Relaxed surfaces of SbLiTe2 (P-3m1)

Miller indices refer to the conventional cell with roughly a = 4.3 Å, c = 7.1 Å. A slab's termination, or an adsorbate's site, needn't be the most stable one. Unless it was free, the lattice is the bulk crystal's, which may come from another functional.

A (10-11) slab (10 Li, 10 Sb and 20 Te atoms), relaxed in r2SCAN+rVV10:
40
Lattice="8.271 0 0 -2.2224 8.2818 0 0 0 30.7177" pbc="T T F"
Sb 6.023 8.202 7.529
Te 3.4 7.526 8.427
Te 4.439 3.383 8.455
Li 1.891 4.673 8.783
Te 0.218 2.347 8.945
Te -0.584 6.561 9.08
Li 2.707 1.098 9.206
Sb 5.865 1.674 10.411
Sb 4.858 5.601 10.375
Te 2.259 5.042 11.732
Te 3.348 0.906 11.899
Li 0.749 2.325 11.874
Li -0.4 6.635 12.002
Te 6.508 3.936 12.32
Te 5.374 8.084 12.388
Sb 3.823 3.239 13.751
Sb 2.841 7.375 13.766
Te 1.147 2.536 15.031
Te 0.032 6.646 15.005
Li 5.799 8.14 15.281
Li 6.79 4.116 15.436
Te 5.394 1.438 15.686
Te 4.287 5.611 15.712
Sb 2.718 0.736 16.967
Sb 1.478 4.882 16.952
Te -1.055 4.172 18.329
Te 0.033 0.039 18.398
Li 4.719 5.622 18.716
Li 5.792 1.65 18.843
Te 3.193 3.069 18.819
Te 2.06 7.215 18.985
Sb 0.676 2.301 20.307
Sb -0.539 6.655 20.343
Li 3.834 2.877 21.512
Te 4.903 5.696 21.638
Te 6.323 1.628 21.773
Li 2.428 7.583 21.935
Te 2.102 0.591 22.262
Te 0.919 4.731 22.291
Sb 6.567 4.054 23.188

A (10-11) slab (5 Li, 5 Sb and 10 Te atoms), relaxed in r2SCAN+rVV10 with the first 8 atoms held:
20
Lattice="4.2874 0 0 2.1437 7.9884 0 0 0 29.3783" pbc="T T F"
Sb 4.287 2.811 12.376
Te 4.287 0.037 13.715
Li 4.287 5.942 14.019
Te 2.144 3.859 14.324
Sb 2.144 1.085 15.663
Te 4.287 6.299 17.003
Li 2.144 4.217 17.307
Te 4.287 2.134 17.611
Te 4.287 3.356 7.225
Te 2.144 7.147 7.786
Li 2.144 1.05 7.862
Sb 2.144 4.511 8.867
Li 2.144 7.473 10.559
Te 2.144 1.649 10.666
Te 4.287 5.505 11.147
Sb 2.144 7.432 18.765
Li 4.287 2.353 20.48
Te 2.144 4.564 20.481
Te 2.144 0.407 20.966
Sb 4.287 5.834 22.063

A (10-11) slab (5 Li, 5 Sb and 10 Te atoms), relaxed in r2SCAN+rVV10 with the first 8 atoms held:
20
Lattice="4.2874 0 0 2.1437 7.9884 0 0 0 29.3783" pbc="T T F"
Sb 4.287 2.811 12.376
Te 4.287 0.037 13.715
Li 4.287 5.942 14.019
Te 2.144 3.859 14.324
Sb 2.144 1.085 15.663
Te 4.287 6.299 17.003
Li 2.144 4.217 17.307
Te 4.287 2.134 17.611
Te 4.287 3.356 7.221
Te 2.144 7.14 7.79
Li 2.144 1.005 7.861
Sb 2.144 4.513 8.869
Li 2.144 7.464 10.557
Te 2.144 1.644 10.66
Te 4.287 5.507 11.155
Sb 2.144 7.436 18.786
Li 4.287 2.461 20.456
Te 2.144 4.573 20.456
Te 2.144 0.448 20.94
Sb 4.287 5.938 22.12

A (01-12) slab (6 Li, 6 Sb and 12 Te atoms), relaxed in r2SCAN+rVV10:
24
Lattice="4.2874 0 0 0 10.2554 0 0 0 28.0325" pbc="T T F"
Te 2.144 2.264 7.193
Sb 0 0.039 7.736
Li 2.144 5.317 7.757
Te 2.144 8.141 8.117
Te 0 4.966 9.637
Sb 2.144 2.84 10.006
Li 0 7.885 10.13
Te 0 0.618 10.527
Te 2.144 7.513 12.299
Li 2.144 0.244 12.67
Sb 0 5.323 12.856
Te 2.144 3.174 13.297
Te 0 0.013 14.735
Sb 2.144 8.12 15.176
Li 0 2.943 15.362
Te 0 5.929 15.734
Te 2.144 2.57 17.506
Li 2.144 5.558 17.903
Sb 0 0.347 18.026
Te 2.144 8.477 18.395
Te 0 5.302 19.916
Sb 2.144 3.148 20.296
Li 0 8.126 20.275
Te 0 0.923 20.84

A (01-11) slab (10 Li, 10 Sb and 20 Te atoms), relaxed in r2SCAN+rVV10:
40
Lattice="4.2874 0 0 0 15.9768 0 0 0 30.7177" pbc="T T F"
Li 0 3.407 8.1
Te 0 6.01 8.423
Te 2.144 13.64 8.528
Sb 2.144 8.097 8.938
Sb 0 15.602 8.918
Te 2.144 2.157 9.049
Te 0 10.275 9.121
Li 2.144 4.953 10.099
Li 0 12.814 10.463
Te 2.144 7.591 11.767
Te 0 15.584 11.777
Sb 2.144 1.916 11.982
Sb 0 9.83 12.011
Te 0 4.018 12.321
Te 2.144 11.966 12.357
Li 2.144 14.584 13.722
Li 0 6.632 13.798
Te 2.144 1.245 15.096
Te 0 9.222 15.148
Sb 0 3.452 15.359
Sb 2.144 11.44 15.359
Te 2.144 5.659 15.622
Te 0 13.658 15.569
Li 0 0.272 16.919
Li 2.144 8.296 16.996
Te 0 2.886 18.397
Te 2.144 10.914 18.361
Sb 2.144 4.987 18.736
Sb 0 13.05 18.707
Te 0 7.296 18.94
Te 2.144 15.289 18.95
Li 0 10.066 20.254
Li 2.144 1.95 20.619
Te 0 12.605 21.597
Te 2.144 4.746 21.668
Sb 0 7.278 21.8
Sb 2.144 14.783 21.78
Te 2.144 9.24 22.19
Te 0 0.893 22.294
Li 0 3.496 22.618

A (0001) slab (4 Li, 4 Sb and 8 Te atoms), relaxed in r2SCAN+rVV10:
16
Lattice="4.2874 0 0 0 7.426 0 0 0 28.4261" pbc="T T F"
Li 0 0.047 7.737
Te 2.144 1.265 8.835
Te 0 4.932 8.781
Sb 2.144 3.78 10.508
Sb 0 7.385 10.796
Te 0 2.496 12.442
Te 2.144 6.161 12.54
Li 2.144 3.481 14.113
Li 0 0.232 14.313
Te 0 4.978 15.886
Te 2.144 1.217 15.984
Sb 2.144 3.754 17.63
Sb 0 7.359 17.918
Te 0 2.448 19.591
Te 2.144 6.207 19.645
Li 2.144 3.666 20.689

A (01-13) slab (14 Li, 14 Sb and 28 Te atoms), relaxed in r2SCAN+rVV10:
56
Lattice="8.5748 0 0 -2.1437 13.1949 0 0 0 28.2123" pbc="T T F"
Te 2.144 12.09 7.225
Li 0.008 1.634 7.332
Te 6.438 12.107 7.304
Sb 0.047 10.12 8.263
Sb 4.257 10.059 8.271
Te 6.431 8.028 9.029
Te 2.121 2.235 9.099
Te 6.464 2.223 9.09
Te 2.147 8.075 9.09
Li 2.164 5.303 9.491
Li 6.409 5.288 9.493
Sb 4.296 0.283 9.687
Sb 0.001 0.094 9.981
Te 4.265 11.284 10.843
Te 0.03 11.289 10.862
Li 4.36 8.143 11.021
Li -0.075 8.177 11.02
Te 0.002 5.146 11.276
Te 4.284 5.124 11.297
Sb 6.435 3.04 12.235
Sb 2.136 3.063 12.193
Li 6.381 11.237 12.983
Li 2.191 11.349 12.975
Te -0.001 1.055 13.092
Te 4.287 1.08 13.06
Te 2.141 8.32 13.244
Te 6.434 8.303 13.255
Sb 0 6.269 14.106
Sb 4.287 6.269 14.106
Te 2.141 4.235 14.957
Te 6.433 4.217 14.968
Te 0.001 11.483 15.12
Li 6.384 1.189 15.237
Li 2.194 1.301 15.229
Te 4.288 11.458 15.152
Sb 2.14 9.498 15.978
Sb 6.439 9.475 16.019
Te -0.002 7.392 16.936
Te 4.291 7.414 16.915
Li 0.075 4.361 17.193
Li 4.214 4.395 17.191
Te -0.03 1.249 17.35
Te 4.31 1.254 17.37
Sb -0.001 12.443 18.231
Sb 4.279 12.255 18.526
Li 2.166 7.25 18.719
Li 6.411 7.235 18.721
Te 6.428 4.463 19.122
Te 2.111 10.315 19.123
Te 6.454 10.302 19.114
Te 2.144 4.51 19.184
Sb -0.047 2.418 19.949
Sb 4.318 2.479 19.941
Te 2.137 0.431 20.908
Li -0.008 10.904 20.881
Te 6.431 0.447 20.988

A (10-10) slab (4 Li, 4 Sb and 8 Te atoms), relaxed in r2SCAN+rVV10 with the first 6 atoms held:
16
Lattice="4.2874 0 0 0 7.073 0 0 0 27.8943" pbc="T T F"
Sb 0 0 12.091
Li 0 3.537 12.091
Te 2.144 1.834 13.328
Te 0 5.239 14.566
Sb 2.144 0 15.804
Li 2.144 3.537 15.804
Te 0 4.889 7.197
Sb 2.144 6.529 8.372
Li 2.144 3.226 8.726
Te 0 1.623 9.63
Te 2.144 5.187 10.913
Te 0 1.886 16.982
Te 2.144 5.45 18.264
Li 0 3.847 19.169
Sb 0 0.544 19.522
Te 2.144 2.184 20.697

A (10-12) slab (12 Li, 12 Sb and 24 Te atoms), relaxed in r2SCAN+rVV10:
48
Lattice="8.5748 0 0 0 10.2554 0 0 0 29.6449" pbc="T T F"
Te 6.404 4.651 7.445
Li 0.188 2.84 7.476
Te 2.098 4.726 7.506
Sb 6.506 7.477 7.518
Te 4.34 7.973 9.219
Te -0.001 7.954 9.391
Sb 4.159 4.737 9.536
Li 2.161 9.962 9.625
Sb 0.131 4.924 9.701
Te 4.29 1.822 10.003
Te 8.536 1.759 9.976
Li 6.424 9.81 10.058
Te 2.161 5.25 11.829
Te 6.386 5.219 11.954
Li 4.38 7.298 12.058
Sb 2.16 2.101 12.19
Sb 6.368 2.313 12.275
Li 8.45 7.237 12.313
Te 2.143 9.338 12.526
Te 6.403 9.365 12.783
Te 0.017 2.541 14.394
Te 4.225 2.546 14.384
Li 2.047 4.629 14.822
Li 6.488 4.629 14.822
Sb 4.25 9.756 14.822
Sb 8.557 9.756 14.822
Te 0.017 6.716 15.251
Te 4.225 6.711 15.261
Te 6.403 10.148 16.862
Te 2.143 10.175 17.119
Li 8.45 2.02 17.332
Sb 6.368 6.944 17.37
Sb 2.16 7.157 17.455
Li 4.38 1.959 17.587
Te 6.386 4.038 17.691
Te 2.161 4.008 17.816
Te 4.29 7.435 19.642
Li 6.424 9.703 19.586
Te 8.536 7.498 19.668
Sb 0.131 4.333 19.944
Li 2.161 9.551 20.02
Sb 4.159 4.52 20.109
Te -0.001 1.303 20.254
Te 4.34 1.284 20.425
Sb 6.506 1.78 22.127
Te 2.098 4.531 22.139
Te 6.404 4.606 22.2
Li 0.188 6.418 22.169

A (11-22) slab (7 Li, 7 Sb and 14 Te atoms), relaxed in r2SCAN+rVV10:
28
Lattice="7.426 0 0 0 8.271 0 0 0 27.1803" pbc="T T F"
Te 0.974 3.051 7.161
Sb 3.344 4.268 8.027
Li 0.241 0.542 8.35
Te 4.848 2.038 8.931
Te 6.165 6.478 8.924
Sb 7.2 3.901 9.749
Li 3.905 7.594 10.164
Te 2.45 5.195 10.602
Te 1.28 1.059 10.875
Li 7.314 6.849 11.536
Sb 3.726 2.591 11.756
Te 4.967 0.011 12.73
Te 6.167 4.299 12.732
Sb 0 1.604 13.59
Li 3.713 5.739 13.59
Te 1.259 7.18 14.449
Te 2.459 3.196 14.45
Sb 3.7 0.617 15.424
Li 0.112 4.629 15.644
Te 6.146 2.148 16.306
Te 4.976 6.284 16.579
Li 3.521 3.885 17.016
Sb 0.226 7.577 17.431
Te 2.578 1.169 18.249
Te 1.261 5.001 18.257
Li 7.185 2.666 18.831
Sb 4.082 7.211 19.153
Te 6.452 0.157 20.019
